Relaxed point defects in La3Cu3Bi4 (I-43d)

Each is one defect in a periodic cell, named by the atoms that it adds and removes. Nearby atoms may have rearranged, and its site needn't be the most stable one. Unless it was free, the lattice is the bulk crystal's, which may come from another functional.

One interstitial La atom (Bi24Cu18La19, charge +1), loosely relaxed in r2SCAN:
61
Lattice="0 -10.0841 0 0 0 10.0841 -15.1262 -5.0421 5.0421" pbc="T T T"
Bi -0.763 -5.884 0.825
Bi -3.258 -1.666 1.688
La -3.58 -5.015 2.242
Cu -1.201 -9.987 2.458
La -6.233 -10.174 2.612
Bi -6.974 -6.958 3.131
Bi -3.336 -8.306 3.291
La -0.007 -7.539 3.841
Cu -4.915 -2.641 3.844
La -10.151 -7.555 3.909
Bi -9.325 -10.819 4.286
Bi -10.976 -4.232 4.268
Bi -0.959 -4.212 4.292
Bi -5.249 -5.275 4.856
La -2.392 -0.974 4.871
La -12.595 -11.323 5.093
Cu -7.526 -8.847 5.119
Cu -12.606 -6.32 5.118
La -7.848 -3.54 5.124
Cu -2.584 -6.268 5.159
Bi -14.263 -14.304 5.883
Bi -5.793 -11.103 5.919
Cu -0.05 -2.533 6.279
Cu -10.208 -12.554 6.394
La -15.112 -7.576 6.362
La -5.003 -7.89 6.535
La -3.634 -3.526 6.666
Bi -11.814 -8.379 6.831
Bi -1.676 -8.385 6.8
Bi -8.391 -6.73 6.791
Cu -6.301 -4.976 7.443
Cu -13.899 -10.08 7.622
La -8.864 -10.044 7.615
La -0.905 -5.201 7.628
La -11.368 -5.039 7.635
Cu -3.757 -10.312 7.673
Bi -1.582 -1.676 8.421
Bi -11.834 -11.767 8.46
Bi -8.458 -3.271 8.469
Cu -10.061 -7.54 8.868
Bi -4.24 -5.834 9.143
La -5.273 -2.495 9.155
Bi -14.272 -5.841 9.279
Bi -5.907 -9.28 9.387
Cu -2.464 -3.788 9.885
La -7.588 -6.178 9.991
Cu -12.568 -13.866 10.111
La -12.623 -8.8 10.118
La -2.505 -8.843 10.104
Cu -7.67 -11.263 10.215
Bi -9.277 -9.174 10.984
Bi -10.884 -5.832 10.958
Cu -5.047 -7.557 11.323
La -10.105 -12.577 11.414
Bi -13.333 -11.825 11.831
Bi -6.825 -3.315 11.909
Cu -11.356 -10.028 12.642
La -13.82 -5.058 12.609
Cu -8.868 -5.02 12.671
Bi -13.404 -8.344 13.451
Cu -15.017 -12.686 13.914

One interstitial La atom (Bi24Cu18La19, charge +4, atomic moments summing to 0.5 μB), loosely relaxed in r2SCAN:
61
Lattice="0 -10.0841 0 0 0 10.0841 -15.1262 -5.0421 5.0421" pbc="T T T"
Bi -0.738 -5.866 0.84
Bi -3.26 -1.72 1.738
La -3.569 -5.053 2.23
Cu -1.223 -9.983 2.467
La -6.248 -10.193 2.612
Bi -6.979 -6.964 3.144
Bi -3.346 -8.296 3.275
Cu -4.962 -2.655 3.806
La -10.172 -7.545 3.9
Bi -9.329 -10.83 4.295
Bi -10.992 -4.227 4.265
Bi -0.965 -4.204 4.325
Bi -5.225 -5.25 4.884
La -2.389 -0.891 4.899
La -12.583 -11.32 5.094
Cu -7.587 -8.865 5.127
Cu -12.618 -6.311 5.107
Cu -2.588 -6.296 5.084
La -7.864 -3.569 5.069
Bi -14.288 -14.307 5.888
Bi -5.751 -11.124 5.922
Cu -0.058 -2.502 6.295
Cu -10.192 -12.553 6.39
La -15.08 -7.553 6.375
La -5.062 -7.897 6.544
La -3.483 -3.528 6.582
Bi -11.826 -8.367 6.841
Bi -1.718 -8.338 6.796
Bi -8.394 -6.754 6.783
Cu -6.333 -4.984 7.459
Cu -13.889 -10.085 7.623
La -8.898 -10.049 7.632
La -11.381 -5.036 7.63
Cu -3.754 -10.301 7.68
La -0.882 -5.207 7.672
Bi -8.425 -3.294 8.401
Bi -1.597 -1.666 8.438
Bi -11.831 -11.77 8.468
La -15.118 -12.596 8.891
Cu -10.063 -7.533 8.868
Bi -4.226 -5.781 9.099
La -5.225 -2.447 9.223
Bi -14.288 -5.828 9.291
Bi -5.91 -9.287 9.388
Cu -2.429 -3.767 9.914
La -7.592 -6.206 10.007
Cu -12.559 -13.875 10.126
La -12.608 -8.798 10.134
La -2.502 -8.812 10.08
Cu -7.663 -11.3 10.199
Bi -10.887 -5.843 10.947
Bi -9.269 -9.197 10.978
Cu -5.076 -7.585 11.326
La -10.101 -12.591 11.395
Bi -13.324 -11.815 11.826
Bi -6.835 -3.332 11.89
Cu -11.341 -10.035 12.643
La -13.825 -5.038 12.612
Cu -8.879 -5.033 12.665
Bi -13.408 -8.342 13.449
Cu -15.015 -12.678 13.921

One interstitial Cu atom (Bi24Cu19La18, charge +1), relaxed in r2SCAN:
61
Lattice="0 -10.0841 0 0 0 10.0841 -15.1262 -5.0421 5.0421" pbc="T T T"
Bi -0.826 -5.866 0.826
Bi -3.355 -1.714 1.684
La -6.36 -10.105 2.538
Cu -1.283 -10.045 2.47
La -3.805 -5.042 2.457
Bi -3.387 -8.358 3.323
Bi -6.777 -6.774 3.357
La -10.112 -7.594 3.81
La -0.019 -7.587 3.801
Cu -5.06 -2.518 3.757
Bi -9.314 -10.916 4.253
Bi -10.946 -4.263 4.25
Bi -0.879 -4.253 4.264
La -2.533 -1.167 4.907
Cu -12.631 -6.346 5.045
Cu -2.537 -6.342 5.031
La -7.64 -3.78 5.047
La -12.616 -11.351 5.058
Cu -7.556 -8.863 5.071
Bi -4.39 -4.37 5.726
Bi -14.321 -14.328 5.87
Bi -5.872 -10.955 5.879
Cu -10.122 -12.63 6.313
La -5.067 -7.651 6.35
Cu -0.117 -2.551 6.348
La -15.103 -7.61 6.428
Bi -11.831 -8.397 6.784
Bi -1.749 -8.416 6.753
Bi -8.397 -6.763 6.762
Cu -2.924 -2.897 7.173
Cu -3.763 -10.249 7.599
Cu -13.898 -10.136 7.619
La -8.879 -10.089 7.577
La -1.197 -5.196 7.589
La -11.395 -5.074 7.581
Cu -6.358 -5.047 7.565
Bi -11.824 -11.815 8.397
Bi -8.45 -3.361 8.384
Bi -1.503 -1.523 8.609
Cu -10.08 -7.564 8.839
La -5.185 -2.54 8.948
Bi -5.889 -9.299 9.282
Bi -14.352 -5.874 9.308
Bi -4.271 -5.857 9.259
Cu -2.503 -3.764 9.991
Cu -12.579 -13.889 10.084
Cu -7.619 -11.352 10.103
La -12.639 -8.827 10.107
La -2.562 -8.744 10.11
La -7.59 -6.324 10.093
Bi -9.311 -9.273 10.908
Bi -10.908 -5.881 10.916
Cu -5.082 -7.583 11.341
La -10.104 -12.624 11.368
Bi -13.407 -11.806 11.795
Bi -6.819 -3.354 11.819
Cu -11.377 -10.072 12.601
Cu -8.862 -5.09 12.647
La -13.804 -5.034 12.582
Bi -13.466 -8.399 13.433
Cu -15.084 -12.664 13.884

Bi in place of one La atom (Bi25Cu18La17, charge -2), relaxed in r2SCAN:
60
Lattice="0 -10.0841 0 0 0 10.0841 -15.1262 -5.0421 5.0421" pbc="T T T"
Bi -0.815 -5.875 0.818
Bi -3.33 -1.701 1.721
La -6.317 -10.093 2.529
Cu -1.261 -10.064 2.503
La -3.806 -5.053 2.521
Bi -3.345 -8.388 3.314
Bi -6.749 -6.786 3.324
Cu -5.016 -2.525 3.786
La -10.073 -7.599 3.875
Bi -9.301 -10.937 4.213
Bi -10.91 -4.28 4.186
Bi -0.844 -4.249 4.243
La -12.621 -11.384 5.014
Cu -2.493 -6.334 5.021
La -7.572 -3.792 5.033
Cu -7.528 -8.876 5.065
Cu -12.577 -6.241 5.148
La -2.527 -1.292 5.066
Bi -14.357 -14.281 5.812
Bi -4.241 -4.245 5.849
Bi -5.849 -10.938 5.862
La -15.102 -7.555 6.32
La -5.016 -7.597 6.273
Cu -10.15 -12.764 6.355
Cu -0.021 -2.544 6.352
Bi -1.73 -8.388 6.733
Bi -8.335 -6.781 6.724
Bi -11.82 -8.405 6.812
Bi -11.302 -5.037 7.548
Cu -6.327 -5.039 7.543
Cu -13.898 -10.091 7.601
La -8.867 -10.078 7.55
Cu -3.79 -10.116 7.59
La -1.299 -5.062 7.577
Bi -11.803 -11.731 8.328
Bi -8.375 -3.323 8.383
Bi -1.73 -1.727 8.411
Cu -10.125 -7.382 8.745
La -15.08 -12.628 8.809
La -5.031 -2.535 8.859
Bi -5.873 -9.28 9.263
Bi -14.384 -5.9 9.3
Bi -4.24 -5.852 9.269
Cu -12.551 -13.993 9.955
Cu -7.534 -11.328 10.071
La -2.527 -8.814 10.061
La -12.628 -8.746 10.106
La -7.571 -6.311 10.069
Cu -2.48 -3.792 10.122
Bi -9.291 -9.249 10.883
Bi -10.88 -5.828 10.952
La -10.086 -12.6 11.263
Cu -5.036 -7.576 11.316
Bi -13.409 -11.793 11.723
Bi -6.758 -3.327 11.79
Cu -11.369 -10.059 12.581
Cu -8.8 -5.071 12.627
La -13.891 -5.044 12.592
Bi -13.435 -8.363 13.475
Cu -15.118 -12.598 13.808

Bi in place of one La atom (Bi25Cu18La17, charge -1, atomic moments summing to 0.6 μB), relaxed in r2SCAN:
60
Lattice="0 -10.0841 0 0 0 10.0841 -15.1262 -5.0421 5.0421" pbc="T T T"
Bi -0.816 -5.869 0.821
Bi -3.332 -1.703 1.715
La -6.312 -10.097 2.529
Cu -1.272 -10.064 2.504
La -3.807 -5.047 2.523
Bi -3.352 -8.382 3.319
Bi -6.748 -6.782 3.33
Cu -5.017 -2.52 3.787
La -10.08 -7.594 3.864
Bi -9.304 -10.926 4.223
Bi -10.914 -4.282 4.188
Bi -0.846 -4.252 4.24
La -12.624 -11.368 5.017
Cu -7.525 -8.87 5.048
Cu -2.497 -6.331 5.024
La -7.566 -3.789 5.025
La -2.533 -1.276 5.057
Cu -12.578 -6.242 5.152
Bi -14.356 -14.287 5.825
Bi -5.857 -10.925 5.869
Bi -4.243 -4.244 5.854
Cu -10.13 -12.738 6.334
La -15.12 -7.558 6.319
La -5.015 -7.594 6.286
Cu -0.029 -2.547 6.325
Bi -1.731 -8.388 6.742
Bi -8.335 -6.778 6.725
Bi -11.829 -8.389 6.807
Bi -11.199 -5.039 7.546
Cu -6.33 -5.033 7.547
Cu -13.897 -10.106 7.599
La -8.871 -10.081 7.55
Cu -3.791 -10.116 7.593
La -1.293 -5.061 7.575
Bi -11.808 -11.772 8.323
Bi -8.369 -3.316 8.383
Bi -1.727 -1.726 8.397
La -15.102 -12.635 8.825
Cu -10.116 -7.427 8.762
La -5.024 -2.534 8.855
Bi -5.876 -9.277 9.263
Bi -14.383 -5.897 9.29
Bi -4.249 -5.855 9.272
Cu -12.547 -13.983 9.94
Cu -7.536 -11.323 10.079
La -12.628 -8.774 10.096
La -2.53 -8.814 10.066
La -7.573 -6.317 10.08
Cu -2.485 -3.795 10.11
Bi -9.294 -9.254 10.889
Bi -10.887 -5.831 10.943
La -10.081 -12.599 11.277
Cu -5.039 -7.577 11.322
Bi -13.409 -11.805 11.748
Bi -6.761 -3.331 11.79
Cu -11.373 -10.058 12.585
Cu -8.806 -5.073 12.627
La -13.891 -5.042 12.587
Bi -13.439 -8.349 13.445
Cu -15.114 -12.599 13.828

Bi in place of one Cu atom (Bi25Cu17La18, charge +4), relaxed in r2SCAN:
60
Lattice="0 -10.0841 0 0 0 10.0841 -15.1262 -5.0421 5.0421" pbc="T T T"
Bi -0.833 -5.886 0.815
Bi -3.307 -1.695 1.746
La -6.332 -10.08 2.525
Cu -1.24 -10.064 2.49
La -3.814 -5.048 2.508
Bi -3.341 -8.368 3.288
Bi -6.746 -6.752 3.367
La -10.125 -7.571 3.686
Cu -5 -2.493 3.79
Bi -9.301 -10.847 4.228
Bi -10.953 -4.25 4.226
Bi -0.846 -4.24 4.242
La -7.657 -3.639 4.884
La -12.617 -11.34 5.004
Cu -2.436 -6.377 5.005
Cu -12.61 -6.318 5.012
La -2.476 -1.145 5.037
Cu -7.543 -8.82 5.051
Bi -3.92 -4.174 5.705
Bi -14.314 -14.315 5.834
Bi -5.862 -10.931 5.877
Cu -10.131 -12.599 6.223
La -4.954 -7.689 6.202
La -15.102 -7.557 6.324
Bi -11.774 -8.341 6.71
Bi -8.66 -6.833 6.698
Bi -1.695 -8.366 6.765
La -8.827 -10.069 7.55
Bi -6.289 -4.988 7.538
Cu -13.848 -10.12 7.574
Cu -3.759 -10.108 7.582
La -11.49 -5.046 7.568
La -1.178 -5.042 7.575
Bi -11.76 -11.821 8.395
Bi -8.685 -3.207 8.425
Bi -1.669 -1.71 8.371
La -15.105 -12.653 8.823
Cu -10.121 -7.557 8.867
La -4.938 -2.388 8.977
Bi -5.882 -9.241 9.251
Bi -14.326 -5.852 9.279
Bi -3.977 -5.891 9.378
Cu -12.593 -13.863 10.101
Cu -7.564 -11.342 10.075
La -2.477 -8.907 10.078
La -12.61 -8.811 10.094
Cu -2.434 -3.733 10.128
La -7.633 -6.407 10.212
Bi -9.295 -9.295 10.875
Bi -10.921 -5.844 10.898
Cu -15.122 -7.572 11.317
Cu -5.032 -7.58 11.317
La -10.116 -12.603 11.437
Bi -13.413 -11.788 11.789
Bi -6.753 -3.324 11.753
Cu -11.377 -10.056 12.58
Cu -8.846 -5.063 12.627
La -13.888 -5.036 12.593
Bi -13.438 -8.366 13.404
Cu -15.093 -12.598 13.869

Bi in place of one Cu atom (Bi25Cu17La18, charge +2), loosely relaxed in r2SCAN:
60
Lattice="0 -10.0841 0 0 0 10.0841 -15.1262 -5.0421 5.0421" pbc="T T T"
Bi -0.839 -5.88 0.82
Bi -3.296 -1.689 1.736
La -6.333 -10.083 2.523
Cu -1.224 -10.05 2.497
La -3.758 -5.039 2.512
Bi -3.343 -8.379 3.301
Bi -6.732 -6.745 3.369
La -10.115 -7.567 3.716
Cu -5.012 -2.493 3.766
Bi -9.31 -10.857 4.215
Bi -10.951 -4.233 4.208
Bi -0.854 -4.23 4.247
La -7.63 -3.639 4.905
La -12.611 -11.308 5.029
Cu -7.534 -8.833 5.043
Cu -2.459 -6.352 5.017
Cu -12.599 -6.324 5.018
La -2.475 -1.162 5.027
Bi -3.947 -4.124 5.718
Bi -14.303 -14.305 5.837
Bi -5.855 -10.927 5.873
Cu -10.132 -12.598 6.225
La -4.978 -7.658 6.231
La -15.081 -7.571 6.323
Bi -8.72 -6.859 6.65
Bi -11.792 -8.381 6.735
Bi -1.704 -8.367 6.765
Cu -13.877 -10.099 7.524
La -8.86 -10.064 7.543
Bi -6.31 -5.081 7.549
Cu -3.761 -10.106 7.588
La -11.475 -5.058 7.558
La -1.206 -5.044 7.582
Bi -11.763 -11.819 8.404
Bi -8.668 -3.204 8.393
Bi -1.666 -1.703 8.372
La -15.101 -12.615 8.828
Cu -10.132 -7.565 8.872
La -4.936 -2.431 8.951
Bi -5.878 -9.254 9.255
Bi -14.32 -5.849 9.28
Bi -3.931 -5.901 9.431
Cu -12.591 -13.868 10.101
Cu -7.55 -11.351 10.067
La -2.479 -8.884 10.093
La -12.63 -8.832 10.077
Cu -2.402 -3.725 10.133
La -7.622 -6.401 10.174
Bi -9.293 -9.299 10.876
Bi -10.924 -5.853 10.908
Cu -15.115 -7.569 11.323
Cu -5.042 -7.571 11.327
La -10.122 -12.597 11.409
Bi -6.746 -3.339 11.744
Bi -13.429 -11.778 11.789
Cu -11.378 -10.056 12.578
Cu -8.835 -5.059 12.626
La -13.889 -5.034 12.6
Bi -13.443 -8.367 13.403
Cu -15.09 -12.591 13.875

Bi in place of one Cu atom (Bi25Cu17La18, charge +3, atomic moments summing to 0.7 μB), loosely relaxed in r2SCAN:
60
Lattice="0 -10.0841 0 0 0 10.0841 -15.1262 -5.0421 5.0421" pbc="T T T"
Bi -0.832 -5.882 0.819
Bi -3.302 -1.693 1.74
La -6.332 -10.082 2.524
Cu -1.232 -10.057 2.493
La -3.788 -5.044 2.51
Bi -3.341 -8.374 3.295
Bi -6.74 -6.746 3.37
La -10.121 -7.569 3.702
Cu -5.004 -2.492 3.781
Bi -9.307 -10.853 4.22
Bi -10.955 -4.238 4.214
Bi -0.849 -4.236 4.244
La -7.646 -3.633 4.895
La -12.613 -11.325 5.013
Cu -7.542 -8.827 5.045
Cu -2.447 -6.365 5.011
Cu -12.602 -6.323 5.015
La -2.476 -1.153 5.031
Bi -3.932 -4.148 5.712
Bi -14.31 -14.312 5.833
Bi -5.86 -10.929 5.877
Cu -10.134 -12.596 6.224
La -4.968 -7.681 6.213
La -15.091 -7.566 6.322
Bi -11.787 -8.366 6.725
Bi -8.701 -6.846 6.663
Bi -1.7 -8.367 6.765
La -8.842 -10.067 7.548
Bi -6.301 -5.034 7.543
Cu -13.86 -10.116 7.552
Cu -3.76 -10.108 7.585
La -11.484 -5.051 7.561
La -1.189 -5.043 7.58
Bi -11.762 -11.817 8.401
Bi -8.676 -3.203 8.406
Bi -1.667 -1.706 8.371
La -15.101 -12.637 8.827
Cu -10.126 -7.56 8.868
La -4.934 -2.41 8.965
Bi -5.88 -9.248 9.255
Bi -14.323 -5.85 9.279
Bi -3.948 -5.896 9.411
Cu -12.591 -13.865 10.102
Cu -7.556 -11.349 10.072
La -2.478 -8.896 10.085
La -12.617 -8.817 10.087
Cu -2.414 -3.728 10.132
La -7.629 -6.406 10.196
Bi -9.292 -9.296 10.875
Bi -10.921 -5.847 10.903
Cu -15.118 -7.57 11.319
Cu -5.037 -7.576 11.324
La -10.121 -12.599 11.424
Bi -6.748 -3.334 11.749
Bi -13.424 -11.779 11.785
Cu -11.377 -10.055 12.578
Cu -8.842 -5.06 12.628
La -13.887 -5.035 12.597
Bi -13.442 -8.368 13.403
Cu -15.091 -12.595 13.872

Bi in place of one Cu atom (Bi25Cu17La18, charge +1, atomic moments summing to 0.7 μB), loosely relaxed in r2SCAN:
60
Lattice="0 -10.0841 0 0 0 10.0841 -15.1262 -5.0421 5.0421" pbc="T T T"
Bi -0.833 -5.867 0.817
Bi -3.307 -1.695 1.735
La -6.337 -10.086 2.523
Cu -1.22 -10.05 2.496
La -3.751 -5.041 2.514
Bi -3.334 -8.389 3.281
Bi -6.741 -6.742 3.355
La -10.111 -7.568 3.73
Cu -5.034 -2.51 3.766
Bi -9.313 -10.875 4.227
Bi -10.948 -4.223 4.216
Bi -0.841 -4.216 4.225
La -12.617 -11.295 5.049
Cu -7.541 -8.842 5.046
Cu -2.447 -6.362 5.01
Cu -12.589 -6.316 5.021
La -7.641 -3.673 4.966
La -2.478 -1.176 5.02
Bi -3.923 -4.139 5.689
Bi -14.295 -14.305 5.839
Bi -5.865 -10.947 5.868
La -4.952 -7.697 6.181
Cu -10.134 -12.594 6.269
La -15.089 -7.557 6.313
Bi -8.697 -6.842 6.65
Bi -11.801 -8.369 6.749
Bi -1.684 -8.385 6.755
Cu -13.896 -10.075 7.528
Bi -6.159 -5.156 7.521
La -8.895 -10.072 7.559
Cu -3.769 -10.122 7.592
La -11.443 -5.035 7.568
La -1.205 -5.045 7.568
Bi -11.812 -11.787 8.387
Bi -1.684 -1.716 8.364
Bi -8.638 -3.214 8.457
La -15.1 -12.603 8.82
Cu -10.132 -7.555 8.867
La -5.003 -2.452 8.952
Bi -5.885 -9.245 9.252
Bi -14.317 -5.849 9.275
Bi -3.89 -5.932 9.441
Cu -12.597 -13.853 10.096
Cu -7.578 -11.32 10.083
La -2.476 -8.896 10.086
La -12.634 -8.838 10.065
La -7.625 -6.35 10.141
Cu -2.418 -3.722 10.123
Bi -9.298 -9.264 10.894
Bi -10.928 -5.844 10.91
Cu -15.11 -7.567 11.321
Cu -5.058 -7.574 11.322
La -10.132 -12.578 11.385
Bi -13.434 -11.771 11.796
Bi -6.769 -3.333 11.761
Cu -11.38 -10.056 12.584
La -13.89 -5.035 12.598
Cu -8.846 -5.048 12.632
Bi -13.437 -8.363 13.404
Cu -15.09 -12.592 13.879

La in place of one Bi atom (Bi23Cu18La19, charge +2, atomic moments summing to 1 μB), relaxed in r2SCAN:
60
Lattice="0 -10.0841 0 0 0 10.0841 -15.1262 -5.0421 5.0421" pbc="T T T"
Bi -0.764 -5.951 0.806
La -0.003 -2.54 1.272
Bi -3.329 -1.702 1.719
La -6.326 -10.097 2.522
Cu -1.286 -10.002 2.489
La -3.841 -5.029 2.519
Bi -6.771 -6.758 3.335
Bi -3.392 -8.373 3.359
La -10.046 -7.596 3.765
Cu -5.029 -2.511 3.785
La -0.163 -7.526 4.069
Bi -9.259 -10.913 4.203
Bi -11.014 -4.239 4.241
Bi -0.862 -4.219 4.22
La -12.526 -11.069 4.856
Cu -7.521 -8.848 5.039
La -7.576 -3.791 5.021
Cu -12.595 -6.339 5.068
Cu -2.587 -6.262 5.059
La -2.549 -1.255 5.057
Bi -5.851 -10.906 5.864
Bi -4.261 -4.211 5.861
La -13.967 -13.894 6.188
Cu -10.132 -12.633 6.244
La -5.046 -7.573 6.324
Cu -0.029 -2.535 6.27
Bi -8.325 -6.786 6.741
Bi -11.809 -8.395 6.754
Bi -1.759 -8.349 6.816
La -8.821 -10.118 7.533
Cu -6.318 -5.014 7.549
Cu -13.92 -10.184 7.577
Cu -3.778 -10.115 7.602
La -11.078 -5.19 7.622
La -1.288 -5.024 7.561
Bi -11.89 -11.882 8.262
Bi -8.373 -3.327 8.354
Bi -1.674 -1.687 8.414
Cu -10.022 -7.626 8.837
La -5.024 -2.531 8.834
Bi -14.325 -5.803 9.179
Bi -5.869 -9.293 9.27
Bi -4.256 -5.851 9.279
Cu -12.573 -13.904 9.999
La -12.624 -8.844 10.042
Cu -7.539 -11.376 10.069
La -2.556 -8.797 10.097
La -7.551 -6.302 10.086
Cu -2.517 -3.803 10.094
Bi -9.252 -9.304 10.851
Bi -10.904 -5.901 10.911
La -10.078 -12.641 11.322
Cu -5.05 -7.574 11.342
Bi -13.375 -11.779 11.752
Bi -6.78 -3.341 11.804
Cu -11.307 -10.039 12.486
La -13.883 -5.033 12.534
Cu -8.854 -5.073 12.611
Bi -13.428 -8.319 13.352
Cu -15.031 -12.631 13.824

La in place of one Bi atom (Bi23Cu18La19, charge +4, atomic moments summing to 0.9 μB), loosely relaxed in r2SCAN:
60
Lattice="0 -10.0841 0 0 0 10.0841 -15.1262 -5.0421 5.0421" pbc="T T T"
Bi -0.744 -5.967 0.834
La -0.013 -2.566 1.256
Bi -3.306 -1.719 1.724
La -6.338 -10.108 2.528
Cu -1.302 -10.021 2.508
La -3.853 -5.038 2.529
Bi -6.774 -6.756 3.345
Bi -3.381 -8.369 3.352
La -10.05 -7.596 3.77
Cu -5.028 -2.513 3.788
La -0.16 -7.512 4.084
Bi -9.255 -10.911 4.207
Bi -0.849 -4.242 4.237
Bi -11.02 -4.225 4.265
La -12.48 -10.996 4.901
Cu -7.524 -8.846 5.036
Cu -12.596 -6.345 5.043
La -7.571 -3.788 5.028
Cu -2.596 -6.267 5.063
La -2.555 -1.263 5.065
Bi -5.849 -10.907 5.863
Bi -4.259 -4.208 5.868
La -13.95 -13.884 6.123
Cu -10.125 -12.624 6.266
La -5.056 -7.569 6.332
Cu -0.033 -2.541 6.266
Bi -8.321 -6.785 6.738
Bi -11.818 -8.365 6.768
Bi -1.764 -8.379 6.803
La -8.799 -10.116 7.53
Cu -6.316 -5.015 7.548
Cu -13.913 -10.157 7.585
Cu -3.794 -10.121 7.601
La -11.043 -5.185 7.632
La -1.335 -5.005 7.559
Bi -11.919 -11.882 8.26
Bi -8.361 -3.324 8.361
Bi -1.672 -1.679 8.419
Cu -10.014 -7.629 8.836
La -5.028 -2.536 8.846
Bi -14.321 -5.791 9.124
Bi -5.878 -9.297 9.271
Bi -4.262 -5.857 9.284
Cu -12.566 -13.907 9.99
La -12.603 -8.827 10.045
Cu -7.534 -11.375 10.069
La -2.633 -8.805 10.095
La -7.549 -6.297 10.083
Cu -2.517 -3.821 10.098
Bi -9.257 -9.306 10.857
Bi -10.89 -5.896 10.901
La -10.048 -12.631 11.314
Cu -5.068 -7.572 11.355
Bi -13.335 -11.848 11.792
Bi -6.782 -3.343 11.809
Cu -11.312 -10.046 12.486
La -13.867 -5.079 12.453
Cu -8.858 -5.081 12.606
Bi -13.435 -8.32 13.34
Cu -15.082 -12.548 13.775

La in place of one Bi atom (Bi23Cu18La19, charge -2), relaxed in r2SCAN:
60
Lattice="0 -10.0841 0 0 0 10.0841 -15.1262 -5.0421 5.0421" pbc="T T T"
Bi -0.784 -5.929 0.806
La -0.02 -2.48 1.286
Bi -3.355 -1.672 1.733
Cu -1.283 -9.963 2.434
La -6.309 -10.108 2.516
La -3.824 -5.031 2.51
Bi -6.762 -6.767 3.343
Bi -3.414 -8.374 3.384
La -10.077 -7.595 3.771
Cu -5.031 -2.514 3.797
La -0.182 -7.544 4.01
Bi -9.252 -10.928 4.197
Bi -10.989 -4.277 4.234
Bi -0.858 -4.202 4.187
La -12.577 -11.132 4.827
Cu -7.525 -8.85 5.034
La -7.574 -3.797 5.018
La -2.516 -1.239 5.049
Cu -12.69 -6.288 5.143
Cu -2.576 -6.245 5.073
Bi -5.859 -10.902 5.883
Bi -4.26 -4.192 5.868
La -13.961 -13.917 6.22
Cu -10.14 -12.641 6.231
La -5.032 -7.577 6.321
Cu -0.021 -2.54 6.293
Bi -11.783 -8.408 6.72
Bi -8.319 -6.788 6.743
Bi -1.749 -8.33 6.795
Cu -13.91 -10.168 7.54
La -8.85 -10.134 7.519
Cu -3.762 -10.111 7.598
La -11.111 -5.199 7.608
Cu -6.297 -5.011 7.557
La -1.28 -5.014 7.567
Bi -11.875 -11.884 8.262
Bi -8.366 -3.349 8.368
Bi -1.676 -1.644 8.406
Cu -10.039 -7.636 8.839
La -5.014 -2.523 8.854
Bi -14.342 -5.829 9.217
Bi -5.839 -9.285 9.269
Bi -4.252 -5.868 9.269
Cu -12.595 -13.911 10.005
La -12.645 -8.848 10.03
Cu -7.537 -11.381 10.062
La -2.465 -8.753 10.106
La -7.559 -6.319 10.071
Cu -2.516 -3.767 10.093
Bi -9.248 -9.314 10.851
Bi -10.913 -5.919 10.918
La -10.103 -12.665 11.309
Cu -5.044 -7.578 11.332
Bi -13.39 -11.739 11.711
Bi -6.777 -3.365 11.793
Cu -11.302 -10.043 12.492
Cu -8.844 -5.082 12.602
La -13.884 -5.037 12.621
Bi -13.4 -8.332 13.376
Cu -15.006 -12.669 13.842

La in place of one Bi atom (Bi23Cu18La19, charge +3, atomic moments summing to 0.5 μB), loosely relaxed in r2SCAN:
60
Lattice="0 -10.0841 0 0 0 10.0841 -15.1262 -5.0421 5.0421" pbc="T T T"
Bi -0.751 -5.959 0.82
La -0.005 -2.565 1.266
Bi -3.321 -1.709 1.716
La -6.335 -10.103 2.523
Cu -1.301 -10.017 2.515
La -3.845 -5.03 2.523
Bi -6.773 -6.754 3.34
Bi -3.388 -8.367 3.351
La -10.049 -7.599 3.763
Cu -5.028 -2.512 3.786
La -0.157 -7.514 4.094
Bi -9.256 -10.914 4.201
Bi -0.855 -4.225 4.22
Bi -11.018 -4.234 4.256
La -12.5 -11.03 4.866
Cu -7.521 -8.847 5.037
La -7.575 -3.79 5.028
Cu -12.59 -6.348 5.057
Cu -2.59 -6.262 5.059
La -2.554 -1.262 5.063
Bi -5.853 -10.909 5.867
Bi -4.262 -4.213 5.865
La -13.951 -13.892 6.169
Cu -10.13 -12.629 6.248
La -5.045 -7.572 6.336
Cu -0.031 -2.533 6.266
Bi -8.321 -6.787 6.737
Bi -11.811 -8.386 6.757
Bi -1.764 -8.361 6.815
La -8.808 -10.116 7.529
Cu -13.912 -10.181 7.578
Cu -3.783 -10.121 7.603
La -11.051 -5.19 7.626
Cu -6.319 -5.017 7.55
La -1.293 -5.021 7.553
Bi -11.902 -11.892 8.262
Bi -8.369 -3.325 8.356
Bi -1.67 -1.684 8.421
Cu -10.021 -7.629 8.835
La -5.029 -2.536 8.837
Bi -14.315 -5.795 9.148
Bi -5.873 -9.294 9.272
Bi -4.259 -5.855 9.283
Cu -12.569 -13.903 10.002
La -12.619 -8.845 10.04
Cu -7.538 -11.376 10.067
La -2.59 -8.803 10.096
La -7.552 -6.3 10.082
Cu -2.518 -3.812 10.091
Bi -9.256 -9.304 10.849
Bi -10.899 -5.902 10.905
La -10.066 -12.632 11.315
Cu -5.061 -7.573 11.351
Bi -13.373 -11.792 11.763
Bi -6.787 -3.341 11.807
Cu -11.313 -10.042 12.479
La -13.88 -5.037 12.513
Cu -8.859 -5.076 12.61
Bi -13.433 -8.318 13.343
Cu -15.062 -12.577 13.8
